Relaxed surfaces of BTe (R-3m)

Miller indices refer to the conventional cell with roughly a = 3.6 Å, c = 22.5 Å. A slab's termination, or an adsorbate's site, needn't be the most stable one. Unless it was free, the lattice is the bulk crystal's, which may come from another functional.

A (0001) slab (4 B and 4 Te atoms), relaxed in r2SCAN+rVV10:
8
Lattice="3.5719 0 0 -1.7859 3.0934 0 0 0 25.4848" pbc="T T F"
Te 0 0 7.134
B 0 2.062 8.152
B 0 2.062 9.827
Te 1.786 1.031 10.845
Te 0 2.062 14.639
B 1.786 1.031 15.657
B 1.786 1.031 17.333
Te 0 0 18.35
